Relaxed surfaces of Cu2CdSnSe3S (Cm)

Miller indices refer to the conventional cell with roughly a = 8.3 Å, b = 8.3 Å, c = 7.0 Å, beta = 125.6°. A slab's termination, or an adsorbate's site, needn't be the most stable one. Unless it was free, the lattice is the bulk crystal's, which may come from another functional.

A (001) slab (3 Cd, 6 Cu, 3 S, 9 Se and 3 Sn atoms), relaxed in r2SCAN+rVV10 with the first 14 atoms held:
24
Lattice="5.755 0 0 -0.0093 5.755 0 0 0 31.2818" pbc="T T F"
S 2.928 2.933 11.628
Se 5.712 5.721 11.695
Cu 4.256 1.546 12.824
Cu 1.539 4.259 12.824
Se 2.876 0.047 14.124
Se 0.043 2.877 14.124
Sn 1.44 1.442 15.727
Cd 4.366 4.373 15.763
S 0.078 0.078 17.262
Se 2.861 2.866 17.329
Cu 4.444 1.404 18.458
Cu 1.397 4.446 18.458
Se 2.947 0.021 19.758
Se 0.017 2.947 19.758
Cu 1.405 4.292 8.427
Se 3.042 0.074 8.455
Se 5.534 2.755 8.463
Cd 1.467 1.473 10.095
Sn 4.291 4.301 10.096
Cd 1.486 1.484 21.432
Sn 4.327 4.333 21.364
S 3.07 2.891 22.891
Se 5.611 0.081 23.028
Cu 1.504 4.322 22.999

A (021) slab (4 Cd, 8 Cu, 4 S, 12 Se and 4 Sn atoms), relaxed in r2SCAN+rVV10 with the first 16 atoms held:
32
Lattice="6.9519 0 0 -0.037 8.1321 0 0 0 25.3652" pbc="T T F"
Cu 1.239 4.068 10.491
Sn 4.707 6.147 10.635
Cu 1.121 0.002 10.679
Cd 4.755 2.006 10.657
Se 2.235 6.108 11.319
Se 2.214 2.042 11.374
S 5.943 8.081 11.535
Se 6.015 4.142 11.574
Cu 5.787 8.123 13.791
Sn 2.34 2.07 13.936
Cu 5.669 4.057 13.98
Cd 2.351 6.061 13.957
Se 6.82 2.031 14.619
Se 6.761 6.097 14.675
S 3.575 4.004 14.835
Se 3.647 0.065 14.875
Sn 0.33 2.125 6.728
Cu 3.754 0.096 7.973
Se 4.906 2.096 7.978
Cu 3.589 4.007 7.988
Cd 0.355 6.08 8.026
Se 4.681 6.101 8.017
S 1.422 3.898 8.235
Se 1.451 0.234 8.275
Cu 3.431 4.048 17.147
Sn 6.836 6.127 17.274
Cu 3.296 8.123 17.309
Cd 6.766 2.012 17.364
Se 4.26 2.031 18.04
Se 4.381 6.09 18.005
S 1.118 8.073 18.003
Se 1.202 4.131 18.143

A (010) slab (3 Cd, 6 Cu, 3 S, 9 Se and 3 Sn atoms), relaxed in r2SCAN+rVV10 with the first 8 atoms held:
24
Lattice="6.9295 0 0 -2.1949 6.6118 0 0 0 24.6782" pbc="T T F"
Se 6.055 0.725 11.263
Sn -1.006 3.293 11.263
S 1.364 3.966 11.263
Cd 1.346 6.516 11.263
Cu 2.362 3.305 13.182
Se 2.236 0.898 13.333
Se 4.604 4.203 13.265
Cu 6.924 -0.001 13.416
Sn 3.523 0.075 6.877
Se 1.668 4.063 7.135
S 5.974 0.546 7.202
Cd -0.564 2.926 7.635
Cu 0.076 0.002 9.125
Se 2.312 0.871 9.152
Se 4.634 4.182 9.23
Cu 2.333 3.279 9.303
Se 1.36 4.041 15.243
S 5.866 0.768 15.262
Sn 3.516 0.009 15.395
Cd 5.706 3.347 15.598
Cu -1.927 6.399 16.739
Cu 2.78 3.085 16.864
Se 2.262 0.868 17.415
Se 4.531 4.33 17.659

A (22-3) slab (6 Cd, 12 Cu, 6 S, 18 Se and 6 Sn atoms), relaxed in r2SCAN+rVV10 with the first 16 atoms held:
48
Lattice="5.755 0 0 0.0261 16.1393 0 0 0 24.752" pbc="T T F"
Se 2.816 1.229 11.208
S 2.919 9.316 11.319
Cd 1.462 7.224 11.373
Cu 1.53 11.1 11.388
Sn 1.421 15.23 11.361
Cu 1.352 3.148 11.503
Se 2.893 5.008 11.501
Se 2.858 13.112 11.535
Se 5.702 11.358 13.217
S 0.024 3.306 13.328
Cd 4.322 1.215 13.382
Cu 4.39 5.09 13.397
Sn 4.281 9.221 13.37
Se 5.718 7.103 13.544
Cu 4.238 13.278 13.512
Se 0.024 15.138 13.51
Se 3.132 0.733 7.048
Se 2.935 8.854 7.13
Se 2.819 13.242 7.252
S 2.868 5.115 7.407
Cd 1.926 2.791 7.864
Cu 1.81 6.985 7.974
Cu 1.824 15.238 8.006
Sn 2.028 10.979 8.088
Cu 4.174 1.01 9.153
Se 5.626 7.318 9.241
Sn 4.303 5.114 9.349
Cu 3.96 9.207 9.271
S 0.048 15.453 9.337
Cd 4.426 13.357 9.355
Se 5.652 2.943 9.541
Se 5.692 10.981 9.521
Se 2.739 5.372 15.191
S 2.925 13.38 15.318
Sn 1.395 3.181 15.4
Cu 1.502 15.114 15.431
Se 2.796 1.017 15.542
Se 2.823 9.134 15.472
Cd 1.33 11.395 15.524
Cu 1.25 7.254 15.644
Cu 4.74 1.172 16.82
Cd 4.73 5.542 16.893
Cu 4.744 9.288 16.858
Se 0.158 15.374 17.38
Se 5.748 3.192 17.511
S 0.148 7.552 17.538
Sn 4.211 13.434 17.488
Se 5.659 11.255 17.705

A (130) slab (5 Cd, 10 Cu, 5 S, 15 Se and 5 Sn atoms), relaxed in r2SCAN+rVV10 with the first 14 atoms held:
40
Lattice="6.9295 0 0 0.1725 10.7213 0 0 0 26.6243" pbc="T T F"
Cu 6.924 0.729 11.159
S 1.364 5.216 11.644
Sn 5.923 4.593 11.9
Se 6.971 9.28 12.213
Cu 4.729 8.481 12.63
Se 6.055 2.217 12.875
Cd 3.541 1.458 13.187
Se 4.604 6.196 13.406
Cu 2.362 5.334 13.671
S 3.732 9.821 14.155
Sn 1.361 9.198 14.411
Se 2.236 3.164 14.725
Cu 6.924 2.364 15.142
Se 1.493 6.823 15.387
Se 2.049 0.67 7.338
Se 1.745 3.154 7.683
Se 0.303 7.713 8.024
Cu 0.537 10.025 8.199
Cd 6.343 3.096 8.724
S 5.801 0.667 9.185
Cu 5.359 7.099 9.226
Sn 3.444 0.032 9.459
Se 4.632 4.805 9.658
Cu 2.192 3.807 9.982
Cd 1.166 7.547 10.442
Se 3.764 8.375 10.405
Se 2.207 1.625 11.012
Cd 5.837 6.259 15.694
Se 6.781 0.079 15.931
Cu 4.642 9.967 16.248
S 5.812 3.775 16.492
Sn 3.465 3.077 16.986
Se 4.61 7.818 17.398
Cu 2.303 6.872 17.767
Cu 0.336 4.458 17.945
Cd 1.692 10.247 17.854
Se 3.793 0.761 18.005
Se 2.465 4.644 18.726
Sn 6.387 6.764 19.084
S 1.379 8.292 19.298

A (221) slab (6 Cd, 12 Cu, 6 S, 18 Se and 6 Sn atoms), relaxed in r2SCAN+rVV10 with the first 16 atoms held:
48
Lattice="5.755 0 0 0.0633 16.0753 0 0 0 24.7414" pbc="T T F"
Se 0.061 11.015 11.224
Se 5.736 2.943 11.258
Cu 1.558 9.118 11.266
Cu 1.361 0.963 11.381
Cd 1.48 5.111 11.425
Sn 1.459 13.161 11.362
Se 5.73 7.284 11.485
S 0.096 15.21 11.501
Se 2.903 0.925 13.241
Se 2.886 8.928 13.275
Cu 4.462 15.103 13.283
Sn 4.3 3.071 13.379
Cu 4.266 6.948 13.398
Cd 4.385 11.096 13.442
S 2.938 5.121 13.518
Se 2.88 13.269 13.502
Se 0.088 15.203 7.023
Sn 1.427 1.341 7.237
Se 5.751 7.136 7.24
Se 5.583 11.485 7.172
S 5.604 3.212 7.421
Cu 0.918 5.054 7.917
Cd 1.088 9.444 7.946
Cu 1.081 13.315 7.919
Se 2.9 4.995 9.189
Cu 4.426 11.027 9.169
Cu 4.358 3.053 9.265
Sn 4.314 7.145 9.322
Se 2.966 13.02 9.301
Cd 4.502 15.252 9.271
Se 2.8 1.244 9.48
S 3.036 9.252 9.535
Se 0.15 6.88 15.224
Se 0.083 14.846 15.282
Cd 1.329 1.119 15.414
Sn 1.455 9.083 15.417
Se 5.691 3.304 15.513
Cu 1.805 5.043 15.504
S 0.196 11.2 15.488
Cu 1.71 13.013 15.633
Cu 4.153 10.982 16.73
Sn 3.733 14.868 16.708
Cu 3.768 2.845 16.857
Cd 3.889 6.685 16.897
S 2.869 0.943 17.45
Se 2.93 9.093 17.483
Se 2.599 4.665 17.695
Se 2.909 12.729 17.692

A (31-1) slab (5 Cd, 10 Cu, 5 S, 15 Se and 5 Sn atoms), relaxed in r2SCAN+rVV10 with the first 14 atoms held:
40
Lattice="6.9519 0 0 -0.2243 10.6918 0 0 0 26.633" pbc="T T F"
Se 1.989 10.662 11.271
Cu 3.419 6.022 11.571
Se 1.243 7.053 11.912
Sn 2.34 2.354 12.211
Se 6.82 2.972 12.505
Cu 0.897 9.249 12.898
S 5.755 10.021 13.27
Cd -0.016 5.397 13.544
Se 4.394 6.076 13.781
Cu 5.824 1.435 14.082
Se 3.647 2.467 14.422
Sn 4.52 8.459 14.721
Se 2.048 9.077 15.015
Cu 3.301 4.663 15.409
Se 2.277 1.481 7.246
Sn 4.052 10.566 7.588
S 0.931 8.536 8.041
Se 6.692 4.637 8.618
Cu 2.996 8.377 8.626
Cd 2.036 3.455 8.843
Cu 1.137 10.653 8.911
Se 6.003 0.98 9.282
Sn 0.03 6.95 9.634
Se 4.519 7.603 10.152
Cu 5.733 3.185 10.303
S 3.596 3.915 10.752
Cd 4.596 10.144 11.042
S 1.239 5.482 15.677
Cd 2.525 0.785 16.237
Se 6.873 1.514 16.273
Cu 1.24 7.503 16.739
Se 5.761 8.688 16.988
Sn 0.071 3.916 17.14
Cu 5.231 0.284 17.452
Se 4.575 4.551 17.485
Cd 3.972 7.071 17.941
S 3.426 0.869 18.531
Cu 3.061 3.03 18.53
Se 1.658 6.936 19.029
Se 1.396 4.44 19.324

A (20-1) slab (3 Cd, 6 Cu, 3 S, 9 Se and 3 Sn atoms), relaxed in r2SCAN+rVV10 with the first 8 atoms held:
24
Lattice="6.9519 0 0 -2.1801 6.6012 0 0 0 24.6514" pbc="T T F"
Cu 1.121 1.558 11.333
Se 1.467 3.965 11.256
Cu 3.644 5.048 11.333
S 5.98 0.703 11.383
Sn 4.744 1.596 13.32
Se 2.272 0.912 13.357
Se 4.618 4.157 13.357
Cd 0.208 4.875 13.395
Se 6.137 0.589 6.97
S 1.409 4.007 7.342
Cu 0.908 1.889 7.752
Cu 3.263 5.146 7.752
Cd 4.952 1.446 9.093
Sn 0.177 4.897 9.219
Se 2.325 0.864 9.35
Se 4.681 4.122 9.35
Se 6.025 0.67 15.339
Cu 1.294 1.754 15.441
Cu 3.512 4.822 15.441
S 1.391 4.02 15.458
Cd 4.314 1.907 16.954
Se 2.077 0.812 17.496
Se 4.652 4.374 17.496
Sn 0.315 4.798 17.679

A (10-1) slab (4 Cd, 8 Cu, 4 S, 12 Se and 4 Sn atoms), relaxed in r2SCAN+rVV10 with the first 16 atoms held:
32
Lattice="6.9665 0 0 0 8.1453 0 0 0 25.2103" pbc="T T F"
Cd 3.598 0 10.518
Sn 3.524 4.073 10.478
Cu 6.965 1.92 10.566
Cu 6.965 6.226 10.566
Se 6.003 4.073 11.162
S 6.024 0 11.304
Se 2.244 2.071 11.444
Se 2.244 6.075 11.444
Sn 5.916 0 13.767
Cd 5.99 4.073 13.806
Cu 2.39 2.153 13.854
Cu 2.39 5.992 13.854
Se 1.428 0 14.451
S 1.449 4.073 14.593
Se 4.636 2.002 14.732
Se 4.636 6.143 14.732
Sn 1.014 0 6.588
Se 3.402 0 7.837
Cu 4.481 2.068 7.851
Cd 1.014 4.073 7.897
Cu 4.481 6.078 7.851
S 3.548 4.073 7.979
Se 6.798 1.844 8.137
Se 6.798 6.301 8.137
Sn 1.399 4.073 17.096
Cd 1.558 0 17.195
Cu 4.804 1.947 17.172
Cu 4.804 6.198 17.172
S 3.976 0 17.792
Se 3.855 4.073 17.817
Se 0.128 2.072 18.002
Se 0.128 6.073 18.002

A (100) slab (4 Cd, 8 Cu, 4 S, 12 Se and 4 Sn atoms), relaxed in r2SCAN+rVV10 with the first 16 atoms held:
32
Lattice="6.9295 0 0 0 8.1453 0 0 0 25.291" pbc="T T F"
Se 6.799 2.071 10.496
Se 6.799 6.075 10.496
Se 3.688 0 10.669
S 3.559 4.073 10.733
Cu 4.557 2.153 11.394
Sn 1.188 4.073 11.406
Cu 4.557 5.992 11.394
Cd 1.174 0 11.489
Se 4.431 2.002 13.802
Se 4.431 6.143 13.802
S 1.192 0 14.039
Se 1.32 4.073 13.975
Sn 5.751 0 14.712
Cu 2.189 1.92 14.7
Cu 2.189 6.226 14.7
Cd 5.736 4.073 14.795
Se 2.32 1.994 7.194
Se 2.32 6.151 7.194
Se 6.171 4.073 7.347
S 5.994 0 7.462
Cu 0.029 1.965 8.046
Cu 0.029 6.181 8.046
Sn 3.623 0 8.067
Cd 3.682 4.073 8.096
Se 2.046 2.251 17.114
Se 2.046 5.894 17.114
Se 5.783 0 17.332
Cd 3.159 0 17.356
Cu 6.66 2.19 17.408
S 5.553 4.073 17.359
Cu 6.66 5.955 17.408
Sn 3.324 4.073 18.622

A (11-1) slab (6 Cd, 12 Cu, 6 S, 18 Se and 6 Sn atoms), relaxed in r2SCAN+rVV10 with the first 22 atoms held:
48
Lattice="6.9519 0 0 -2.2171 10.491 0 0 0 29.7308" pbc="T T F"
Se 4.618 1.055 11.726
Se 0.034 6.301 11.726
Cd 0.208 1.479 12.307
Cd 2.575 6.724 12.307
S 3.8 4.573 12.919
S -0.785 9.818 12.919
Cu -1.059 5.152 13.55
Cu 1.309 10.398 13.55
Se 0.092 3.176 14.328
Se 2.46 8.421 14.328
Sn 2.564 3.636 14.834
Sn 4.931 8.882 14.834
Se 3.872 1.487 15.367
Se -0.713 6.732 15.367
Cu 6.048 2.111 16.255
Cu 1.464 7.357 16.255
Se 2.438 5.226 16.843
Se -2.146 10.471 16.843
Cd 2.612 0.404 17.424
Cd 4.98 5.649 17.424
S 6.204 3.498 18.036
S 1.619 8.743 18.036
S 1.307 5.663 7.684
S 5.978 0.161 7.91
Cd 5.113 2.308 8.359
Cu 2.903 6.375 8.921
Se 0.078 9.303 8.968
Cu 0.891 0.686 9.059
Se 4.646 4.571 9.183
Sn 0.279 4.848 9.629
Sn 2.384 9.806 9.805
Se 1.489 2.602 10.267
Se 3.926 7.845 10.37
Cu 3.763 3.231 11.04
Cu -0.714 8.511 11.07
Cu 1.279 4.214 18.736
Cu 3.686 9.412 18.719
Se 2.384 2.142 19.411
Se 5.009 7.391 19.418
Sn 4.917 2.3 19.854
Sn 0.488 8.06 20.087
Se 1.941 5.879 20.437
Se 6.065 0.23 20.703
Cu 1.407 0.473 20.738
Cu 4.361 5.683 20.821
Cd 0.01 4.636 21.332
Se 4.764 3.771 22.065
Se 0.432 9.496 22.061

A (40-1) slab (6 Cd, 12 Cu, 6 S, 18 Se and 6 Sn atoms), relaxed in r2SCAN+rVV10 with the first 18 atoms held:
48
Lattice="8.1453 0 0 -4.0727 11.9578 0 0 0 25.4422" pbc="T T F"
Cd 4.073 3.43 10.589
Se 0 10.917 11.022
S 4.073 10.811 11.119
Cu -2.153 11.953 11.478
Cu 2.153 11.953 11.478
Se -2.071 7.199 11.911
Se 2.071 7.199 11.911
Sn 4.073 8.719 12.421
Cd 0 8.728 12.505
Se 0 4.257 12.937
S 4.073 4.152 13.034
Cu 2.153 5.293 13.394
Cu 5.992 5.293 13.394
Se 2.071 0.54 13.827
Se 6.075 0.54 13.827
Sn 4.073 2.06 14.337
Cd 0 2.069 14.421
Se 4.073 9.556 14.853
Se 0 0.431 7.126
S 4.073 0.145 7.394
Cu 2.068 0.802 8
Cu 6.078 0.802 8
Se -2.022 8.555 8.076
Se 2.022 8.555 8.076
Cd 4.073 10.17 8.546
Sn 0 9.97 8.599
Se 4.073 5.558 9.115
S 0 5.58 9.159
Cu -1.998 6.603 9.544
Cu 1.998 6.603 9.544
Se 1.982 1.921 10.066
Se 6.164 1.921 10.066
Sn 0 3.552 10.441
S 0 9.394 14.945
Cu -1.896 10.585 15.366
Cu 1.896 10.585 15.366
Se -1.842 5.858 15.749
Se 1.842 5.858 15.749
Cd 4.073 7.085 15.719
Cu 1.883 3.683 16.63
Cu 6.262 3.683 16.63
Se 4.073 2.736 16.843
Sn 0 7.596 16.781
S 0 2.58 16.909
Cd 4.073 0.146 17.51
Se -2.204 10.848 17.726
Se 2.204 10.848 17.726
Sn 0 0.575 18.587
